Relaxed crystal structures

Cu5GaTe4 (I-42m), relaxed in r2SCAN+rVV10:
{"group": "I-42m", "cell": {"a": 5.895, "c": 12.786}, "sites": [["Ga", "2a", 0, 0, 0], ["Cu", "2b", 0, 0, 0.5], ["Cu", "4d", 0, 0.5, 0.25], ["Cu", "4e", 0, 0, 0.2394], ["Te", "8i", 0.2582, 0.2582, 0.1244]]}

Ga2Te5 (P21/c), relaxed in r2SCAN+rVV10:
{"group": "P2_1/n", "cell": {"a": 5.881, "b": 5.862, "c": 13.762, "beta": 98.78}, "sites": [["Ga", "4e", -0.0101, 0.5882, 0.2502], ["Te", "2a", 0, 0, 0], ["Te", "4e", 0.2339, 0.3623, 0.1347], ["Te", "4e", 0.6752, 0.8048, 0.1285]]}
